Relaxed structures from a DFT study of MeOH adsorbed on Si(111), with one CH3 on each top Si atom

They can include metastable forms and reference structures, such as a clean host or a free molecule. Learned potentials proposed many of the starting structures, and made any amorphous part.

A slab (C10H40OSi54), relaxed in r2SCAN+rVV10 with the first 27 atoms held:
105
Lattice="11.531 0 0 -5.7655 9.9862 0 0 0 28" pbc="T T F"
H 1.919 1.111 5
H 5.762 1.111 5
H 9.606 1.111 5
H -0.003 4.44 5
H 3.841 4.44 5
H 7.684 4.44 5
H -1.925 7.769 5
H 1.919 7.769 5
H 5.762 7.769 5
Si 1.922 1.11 6.495
Si 5.766 1.11 6.495
Si 9.609 1.11 6.495
Si 0 4.438 6.495
Si 3.844 4.438 6.495
Si 7.687 4.438 6.495
Si -1.922 7.767 6.495
Si 1.922 7.767 6.495
Si 5.766 7.767 6.495
Si 0 0 7.28
Si 3.844 0 7.28
Si 7.687 0 7.28
Si -1.922 3.329 7.28
Si 1.922 3.329 7.28
Si 5.766 3.329 7.28
Si -3.844 6.657 7.28
Si 0 6.657 7.28
Si 3.844 6.657 7.28
Si -0.001 0 9.629
Si 3.843 0 9.629
Si 7.687 0 9.629
Si -1.923 3.329 9.629
Si 1.922 3.328 9.629
Si 5.764 3.329 9.629
Si -3.844 6.658 9.628
Si 0 6.658 9.629
Si 3.844 6.657 9.628
Si 0 2.219 10.414
Si 3.843 2.218 10.416
Si 7.687 2.219 10.414
Si -1.922 5.548 10.412
Si 1.922 5.547 10.413
Si 5.766 5.548 10.413
Si -3.844 8.877 10.415
Si 0 8.877 10.415
Si 3.843 8.876 10.414
Si 0 2.216 12.764
Si 3.842 2.218 12.766
Si 7.685 2.218 12.765
Si -1.925 5.549 12.761
Si 1.924 5.546 12.763
Si 5.764 5.547 12.762
Si -3.845 8.879 12.765
Si -0.001 8.877 12.765
Si 3.843 8.875 12.764
Si -0.002 4.438 13.544
Si 1.922 1.11 13.562
Si 5.764 1.109 13.557
Si 9.608 1.108 13.553
Si 3.846 4.436 13.555
Si 7.687 4.438 13.553
Si -1.924 7.768 13.554
Si 1.921 7.765 13.553
Si 5.766 7.766 13.555
C 0.008 4.441 15.45
C 1.914 1.103 15.466
C 5.766 1.11 15.464
C 9.609 1.105 15.46
C 3.858 4.436 15.458
C 7.697 4.44 15.46
C -1.923 7.769 15.461
C 1.924 7.759 15.461
C 5.766 7.762 15.461
H 10.212 0.282 15.849
H 0.898 0.972 15.845
H 10.022 2.038 15.849
H 4.5 3.641 15.843
H 8.302 3.618 15.846
H 0.668 3.659 15.829
H -0.995 4.274 15.848
H 0.369 5.398 15.831
H 4.231 5.386 15.844
H 8.111 5.373 15.846
H 2.529 6.934 15.843
H 6.369 6.94 15.849
H -1.516 8.704 15.85
H 2.522 0.284 15.855
H 6.362 0.283 15.854
H 4.753 1.012 15.857
H 8.596 0.996 15.851
H 2.304 2.034 15.881
H 6.187 2.039 15.852
H 2.86 4.271 15.865
H 6.687 4.33 15.857
H -1.317 6.949 15.851
H 0.911 7.645 15.852
H 4.753 7.649 15.851
H -2.935 7.655 15.852
H 2.334 8.69 15.856
H 6.176 8.695 15.853
H 1.73 5.489 17.909
H 0.958 3.292 18.135
O 1.909 3.42 18.185
C 2.151 4.755 18.606
H 3.231 4.885 18.63
H 1.752 4.947 19.608

A slab (C10H40OSi54), relaxed in r2SCAN+rVV10 with the first 27 atoms held:
105
Lattice="11.531 0 0 -5.7655 9.9862 0 0 0 28" pbc="T T F"
H 1.919 1.111 5
H 5.762 1.111 5
H 9.606 1.111 5
H -0.003 4.44 5
H 3.841 4.44 5
H 7.684 4.44 5
H -1.925 7.769 5
H 1.919 7.769 5
H 5.762 7.769 5
Si 1.922 1.11 6.495
Si 5.766 1.11 6.495
Si 9.609 1.11 6.495
Si 0 4.438 6.495
Si 3.844 4.438 6.495
Si 7.687 4.438 6.495
Si -1.922 7.767 6.495
Si 1.922 7.767 6.495
Si 5.766 7.767 6.495
Si 0 0 7.28
Si 3.844 0 7.28
Si 7.687 0 7.28
Si -1.922 3.329 7.28
Si 1.922 3.329 7.28
Si 5.766 3.329 7.28
Si -3.844 6.657 7.28
Si 0 6.657 7.28
Si 3.844 6.657 7.28
Si 0 0 9.629
Si 3.844 0 9.629
Si 7.687 0.001 9.628
Si -1.922 3.329 9.629
Si 1.922 3.329 9.629
Si 5.765 3.33 9.629
Si -3.844 6.658 9.629
Si 0 6.657 9.629
Si 3.844 6.658 9.629
Si 0 2.219 10.414
Si 3.844 2.219 10.415
Si 7.687 2.219 10.414
Si -1.922 5.547 10.414
Si 1.922 5.548 10.414
Si 5.766 5.549 10.416
Si -3.843 8.877 10.415
Si 0.001 8.877 10.412
Si 3.844 8.877 10.413
Si 0 2.218 12.765
Si 3.843 2.219 12.765
Si 7.687 2.219 12.764
Si -1.923 5.546 12.763
Si 1.923 5.547 12.765
Si 5.766 5.547 12.767
Si -3.845 8.874 12.764
Si 0.002 8.876 12.761
Si 3.846 8.875 12.762
Si -1.919 7.766 13.549
Si 1.922 1.107 13.555
Si 5.766 1.108 13.554
Si 9.609 1.108 13.553
Si 0.001 4.438 13.553
Si 3.845 4.438 13.557
Si 7.687 4.437 13.557
Si 1.924 7.767 13.553
Si 5.766 7.765 13.559
C 1.924 1.109 15.463
C 5.765 1.104 15.461
C 9.608 1.114 15.46
C 0.002 4.441 15.461
C 3.848 4.44 15.463
C 7.684 4.437 15.46
C -1.912 7.762 15.454
C 1.928 7.77 15.46
C 5.762 7.792 15.462
H 6.37 0.282 15.849
H 4.752 0.988 15.849
H 8.594 1.007 15.85
H 10.019 2.049 15.846
H -1.012 4.334 15.849
H 0.417 5.374 15.847
H -1.278 6.959 15.836
H -2.918 7.608 15.849
H -1.53 8.708 15.843
H 2.336 8.706 15.846
H 6.144 8.748 15.825
H 2.52 0.282 15.851
H 10.209 0.293 15.854
H 0.91 1.006 15.854
H 2.343 2.039 15.851
H 6.173 2.037 15.853
H 0.603 3.618 15.852
H 4.445 3.613 15.853
H 8.32 3.64 15.851
H 2.835 4.338 15.856
H 6.677 4.285 15.851
H 4.27 5.368 15.853
H 8.044 5.388 15.856
H 2.535 6.952 15.85
H 6.386 7.005 15.889
H 0.915 7.657 15.852
H 4.75 7.667 15.852
O 7.645 6.724 18.14
H -3.129 8.676 18.08
H -3.014 6.348 18.287
H -4.86 8.478 18.403
C -3.872 8.067 18.606
H -3.684 8.124 19.683

A slab (C10H40OSi54), relaxed in r2SCAN+rVV10 with the first 27 atoms held:
105
Lattice="11.531 0 0 -5.7655 9.9862 0 0 0 28" pbc="T T F"
H 1.919 1.111 5
H 5.762 1.111 5
H 9.606 1.111 5
H -0.003 4.44 5
H 3.841 4.44 5
H 7.684 4.44 5
H -1.925 7.769 5
H 1.919 7.769 5
H 5.762 7.769 5
Si 1.922 1.11 6.495
Si 5.766 1.11 6.495
Si 9.609 1.11 6.495
Si 0 4.438 6.495
Si 3.844 4.438 6.495
Si 7.687 4.438 6.495
Si -1.922 7.767 6.495
Si 1.922 7.767 6.495
Si 5.766 7.767 6.495
Si 0 0 7.28
Si 3.844 0 7.28
Si 7.687 0 7.28
Si -1.922 3.329 7.28
Si 1.922 3.329 7.28
Si 5.766 3.329 7.28
Si -3.844 6.657 7.28
Si 0 6.657 7.28
Si 3.844 6.657 7.28
Si -0.001 0 9.629
Si 3.843 0 9.629
Si 7.687 0 9.629
Si -1.923 3.328 9.629
Si 1.922 3.329 9.629
Si 5.766 3.329 9.629
Si -3.844 6.657 9.628
Si 0 6.658 9.628
Si 3.844 6.658 9.629
Si 0 2.219 10.414
Si 3.844 2.219 10.415
Si 7.687 2.218 10.416
Si -1.921 5.548 10.413
Si 1.922 5.548 10.413
Si 5.766 5.548 10.414
Si -3.844 8.876 10.414
Si 0 8.876 10.414
Si 3.844 8.876 10.415
Si -0.001 2.218 12.764
Si 3.845 2.217 12.765
Si 7.687 2.218 12.766
Si -1.922 5.546 12.762
Si 1.922 5.547 12.762
Si 5.767 5.545 12.763
Si -3.844 8.874 12.765
Si 0 8.877 12.763
Si 3.843 8.876 12.765
Si 1.922 1.108 13.553
Si 5.767 1.108 13.559
Si 9.609 1.109 13.557
Si 0.001 4.438 13.553
Si 3.844 4.437 13.551
Si 7.69 4.437 13.555
Si -1.921 7.765 13.553
Si 1.921 7.766 13.553
Si 5.765 7.764 13.554
C 1.925 1.109 15.461
C 5.758 1.101 15.463
C 9.611 1.112 15.463
C 0.007 4.441 15.459
C 7.696 4.441 15.458
C 3.847 4.455 15.456
C -1.921 7.763 15.46
C 1.92 7.771 15.46
C 5.767 7.762 15.462
H 2.524 0.284 15.849
H 4.742 0.965 15.839
H 2.342 2.041 15.847
H 0.614 3.621 15.848
H 2.839 4.31 15.849
H 0.417 5.376 15.846
H 4.217 5.414 15.824
H 8.076 5.39 15.841
H -1.32 6.94 15.849
H 6.364 6.934 15.848
H -2.935 7.652 15.849
H 0.907 7.656 15.85
H 2.326 8.707 15.847
H 6.371 0.285 15.851
H 10.207 0.286 15.854
H 0.912 1.005 15.853
H 8.598 1.014 15.857
H 6.142 2.035 15.874
H 10.03 2.042 15.851
H 8.328 3.642 15.852
H 4.492 3.675 15.863
H -1.004 4.328 15.854
H 6.694 4.285 15.859
H 2.527 6.952 15.853
H 4.753 7.657 15.854
H -1.509 8.695 15.85
H 6.184 8.692 15.853
O 5.878 3.309 18.108
H 6.426 5.253 18.231
H 4.674 5.007 18.331
H 5.175 2.729 18.412
C 5.647 4.608 18.636
H 5.715 4.623 19.729
